Relaxed structures from a DFT study of the threading mixed (a+c) dislocation in InN (P63mc)

They can include metastable forms and reference structures, such as a clean host or a free molecule. Learned potentials proposed many of the starting structures, and made any amorphous part.

A clean dipole's atoms and cell (168 In and 168 N atoms), relaxed in r2SCAN:
336
Lattice="21.0979 -21.5497 2.2321 21.0962 21.5497 -3.4901 0 0 5.722" pbc="T T T"
N 25.839 14.85 -2.272
N 24.035 11.783 -2.216
In 29.321 12.751 -2.104
N 17.036 11.801 -2.001
N 20.558 11.795 -2.02
N 15.355 14.926 -1.961
N 22.413 14.885 -1.982
In 27.566 9.759 -1.878
N 18.912 14.898 -1.888
N 24.384 17.973 -1.828
In 25.835 12.805 -1.657
N 20.928 17.98 -1.688
In 25.906 6.71 -1.568
In 13.457 9.724 -1.472
In 24.083 9.755 -1.516
N 37.7 3.683 -1.438
In 15.252 12.842 -1.355
In 22.341 12.825 -1.376
In 15.326 6.632 -1.282
In 22.434 6.683 -1.286
In 17.023 9.742 -1.316
In 20.573 9.751 -1.327
In 18.81 12.826 -1.28
In 24.201 15.896 -1.326
In 18.905 6.674 -1.2
In 17.148 15.912 -1.162
In 20.698 15.901 -1.159
In 24.41 3.621 -1.13
N 34.287 3.816 -1.101
In 20.924 3.61 -0.998
In 39.44 2.537 -0.93
In 19.19 18.98 -0.89
In 22.709 18.988 -0.936
In 26.65 0.589 -0.802
In 23.15 0.539 -0.707
In 36.002 2.591 -0.73
N 32.691 6.798 -0.535
In 25.403 -2.52 -0.307
N 30.797 3.831 -0.283
N 30.956 -3.404 -0.248
In 32.663 2.781 -0.221
In 34.507 5.742 -0.161
N 30.985 9.785 -0.215
In 14.904 -2.59 -0.099
In 29.011 -2.41 -0.078
N 6.185 3.543 -0.134
N 32.856 -6.529 0.006
N 29.238 12.789 0.05
In 27.425 -5.555 0.088
N 29.229 6.792 0.085
N 8.202 6.572 0.244
In 32.821 8.785 0.227
In 29.287 -8.646 0.331
N 9.699 -3.831 0.349
In 4.305 2.521 0.322
N 27.487 9.782 0.275
N 34.866 -3.484 0.413
In 11.565 -2.781 0.411
In 32.902 -2.509 0.412
N 9.857 3.403 0.381
N 9.994 9.744 0.441
In 13.41 -5.742 0.471
In 30.995 -5.468 0.469
N 38.478 -3.547 0.548
In 31.068 5.78 0.469
N 25.767 12.848 0.502
In 32.8 -8.632 0.638
In 7.913 2.41 0.552
N 27.682 3.656 0.624
N 11.758 6.528 0.636
N 25.84 6.7 0.588
N 24.035 9.767 0.645
N 8.132 -6.792 0.716
In 6.327 5.555 0.716
N 13.49 9.741 0.716
In 29.321 8.798 0.756
N 20.558 9.755 0.841
N 15.27 12.872 0.825
N 22.301 12.858 0.789
N 24.136 15.964 0.838
In 11.725 -8.785 0.857
In 34.657 -5.575 0.895
N 37.199 -0.467 0.894
N 40.747 -0.496 0.874
N 15.355 6.623 0.901
N 22.414 6.665 0.879
N 17.036 9.748 0.86
N 18.801 12.851 0.892
N 33.618 -0.432 1.01
In 11.803 2.509 1.041
N 13.768 3.483 1.043
N 24.385 3.576 1.032
N 18.912 6.652 0.973
In 27.566 11.791 0.983
N 17.146 15.955 1.015
N 20.663 15.953 1.011
In 9.971 -5.781 1.1
N 30.131 0.615 1.091
In 29.471 2.685 1.133
In 9.897 5.468 1.098
In 27.659 5.725 1.132
N 39.446 2.58 1.241
N 17.38 3.547 1.177
N 20.929 3.57 1.174
In 25.835 8.745 1.204
N 22.655 19.071 1.232
N 6.584 -3.656 1.254
In 36.695 -2.55 1.284
In 11.702 8.632 1.267
In 24.082 11.795 1.345
In 25.905 14.84 1.294
N 19.166 19.05 1.286
N 26.691 0.505 1.376
N 35.959 2.603 1.428
In 13.457 11.825 1.389
N 16.101 0.467 1.525
N 19.649 0.496 1.505
N 23.183 0.489 1.471
In 13.56 5.575 1.524
In 24.201 5.654 1.535
In 15.253 8.707 1.506
In 22.341 8.725 1.485
In 17.023 11.808 1.544
In 20.573 11.799 1.534
N 12.519 0.432 1.641
In 18.811 8.724 1.581
In 15.326 14.918 1.578
In 22.433 14.867 1.575
N 9.033 -0.615 1.722
In 39.012 0.503 1.691
In 26.162 2.58 1.733
In 17.148 5.638 1.7
In 20.698 5.649 1.703
In 18.905 14.876 1.66
In 24.408 17.929 1.732
In 6.562 -5.725 1.763
In 8.373 -2.686 1.765
N 21.881 -2.588 1.824
In 35.486 0.511 1.78
N 20.09 -17.909 1.929
N 23.647 -17.926 1.937
N 18.349 -2.58 1.872
N 25.469 -2.582 1.877
In 15.597 2.55 1.914
In 22.71 2.562 1.925
N 32.571 2.808 1.903
In 20.923 17.94 1.862
N 5.594 -0.505 2.006
In 32.076 0.711 2.011
In 19.19 2.57 1.972
N 34.445 5.764 1.99
N 22.107 -14.859 2.137
N 20.344 -5.662 2.096
N 23.897 -5.657 2.099
N 14.862 -2.603 2.06
N 29.145 -2.463 2.117
N 2.086 -0.488 2.099
In 37.757 3.59 2.123
N 25.695 -14.898 2.22
N 18.574 -14.842 2.217
N 22.218 -8.73 2.219
In 28.529 -0.347 2.217
N 20.442 -11.792 2.264
N 23.999 -11.8 2.255
N 18.679 -8.729 2.31
N 25.782 -8.703 2.292
N 16.823 -5.674 2.255
N 27.487 -5.578 2.269
In 17.914 -0.502 2.322
In 21.446 -0.509 2.289
In 24.983 -0.494 2.267
N 16.924 -11.782 2.442
N 27.571 -11.801 2.403
In 5.064 -2.58 2.364
In 14.388 -0.511 2.411
N 32.743 8.775 2.381
In 21.849 -19.007 2.507
N 15.092 -14.784 2.479
N 29.339 -8.613 2.52
N 11.473 -2.808 2.534
N 4.371 2.582 2.506
In 34.393 3.684 2.472
N 15.165 -8.763 2.575
N 13.348 -5.764 2.622
In 20.137 -3.579 2.623
In 23.686 -3.566 2.621
In 10.978 -0.711 2.642
N 30.965 5.761 2.622
N 31.119 -5.381 2.661
N 8.047 2.464 2.746
In 20.339 -15.922 2.786
In 23.867 -15.928 2.785
N 13.405 -11.772 2.793
N 32.845 -8.598 2.829
In 22.129 -6.658 2.827
In 16.66 -3.589 2.755
In 27.325 -3.464 2.772
In 7.432 0.347 2.847
In 22.214 -12.834 2.909
In 23.995 -9.74 2.94
In 18.62 -6.666 2.916
In 25.693 -6.617 2.899
In 3.886 0.495 2.897
N 6.389 5.578 2.898
N 29.239 8.76 2.91
In 16.852 -15.904 2.95
In 25.755 -12.851 2.974
In 18.703 -12.835 3.006
In 20.463 -9.749 2.958
N 11.647 -8.775 3.011
In 32.813 6.75 3.036
In 16.974 -9.757 3.145
In 27.545 -9.719 3.079
In 29.28 -6.509 3.149
N 34.7 -5.514 3.081
In 13.295 -3.684 3.104
N 27.486 11.767 3.136
In 29.287 -12.904 3.192
In 15.169 -6.715 3.188
In 15.218 -12.797 3.278
In 31.051 -9.716 3.345
N 9.868 -5.762 3.254
In 31.109 -3.254 3.269
N 29.317 2.47 3.294
In 31.064 3.751 3.287
N 10.022 5.38 3.29
N 27.565 5.642 3.291
In 6.227 3.465 3.401
N 25.767 8.702 3.363
In 31.076 9.759 3.354
In 13.481 -9.759 3.5
In 32.824 -6.514 3.534
N 36.74 -2.46 3.471
N 11.747 8.597 3.458
N 13.49 11.808 3.576
In 11.716 -6.75 3.667
N 13.603 5.514 3.71
N 24.137 5.586 3.699
In 29.349 6.767 3.66
N 15.27 8.678 3.686
N 22.301 8.692 3.65
N 33.089 -2.264 3.837
In 8.182 6.508 3.777
N 18.801 8.699 3.753
N 6.468 -5.643 3.921
In 9.966 -3.751 3.918
In 34.874 -3.49 3.888
N 8.219 -2.47 3.925
N 38.982 0.589 3.866
N 26.078 2.466 3.89
In 10.01 3.253 3.898
N 17.147 5.595 3.877
N 20.664 5.597 3.872
In 9.98 -9.759 3.984
N 35.523 0.701 3.953
In 9.954 9.716 3.974
In 38.476 -3.597 4.088
N 15.642 2.46 4.101
N 19.167 2.5 4.148
N 22.656 2.479 4.093
N 32.094 1.035 4.184
In 27.825 3.699 4.193
In 11.726 6.513 4.163
In 8.251 -6.768 4.291
N 24.919 -0.59 4.444
N 28.441 -0.549 4.409
In 37.214 -0.525 4.44
In 40.73 -0.542 4.418
N 4.98 -2.466 4.52
N 17.884 -0.588 4.496
N 21.396 -0.586 4.464
In 33.714 -0.259 4.521
N 11.991 2.264 4.468
In 13.776 3.489 4.517
N 14.425 -0.701 4.585
In 30.074 0.767 4.644
N 21.882 -18.961 4.684
In 17.379 3.597 4.717
In 6.727 -3.699 4.823
N 20.089 -3.64 4.792
N 23.647 -3.623 4.799
N 10.996 -1.035 4.816
N 16.603 -3.682 4.916
N 20.344 -15.887 4.955
N 23.897 -15.892 4.959
N 22.107 -6.689 4.999
N 27.283 -3.542 4.959
N 7.343 0.549 5.039
In 19.632 0.542 5.048
In 21.447 -21.04 5.149
N 16.823 -15.875 5.114
N 22.218 -12.819 5.079
N 20.441 -9.756 5.125
N 23.999 -9.749 5.116
N 18.574 -6.707 5.079
N 25.695 -6.652 5.082
In 16.116 0.525 5.07
N 3.822 0.591 5.073
N 18.679 -12.82 5.17
N 25.782 -12.846 5.153
In 12.616 0.258 5.152
N 16.924 -9.767 5.303
N 27.571 -9.749 5.265
N 15.091 -6.765 5.343
N 29.299 -6.572 5.338
N 13.189 -3.815 5.253
In 8.976 -0.768 5.275
N 29.339 -12.937 5.381
N 15.165 -12.786 5.435
In 18.343 -2.536 5.423
In 21.849 -2.542 5.369
In 20.137 -17.969 5.482
In 23.686 -17.983 5.482
N 31.092 -9.744 5.535
In 20.339 -5.627 5.649
In 23.866 -5.621 5.647
In 5.552 -0.588 5.55
In 2.053 -0.538 5.643
In 22.129 -14.891 5.687
N 13.405 -9.777 5.654
In 18.62 -14.882 5.775
In 25.693 -14.932 5.76
In 20.463 -11.8 5.818
In 23.995 -11.809 5.801
In 22.214 -8.715 5.77
In 25.755 -8.699 5.835
N 11.594 -6.798 5.819
In 16.851 -5.645 5.813
In 27.545 -11.831 5.94
In 18.703 -8.714 5.867
In 15.169 -14.834 6.047
In 16.974 -11.792 6.005
N 9.889 -9.785 6.137
In 15.218 -8.752 6.14
In 13.481 -11.791 6.36
N 21.397 -20.963 7.324
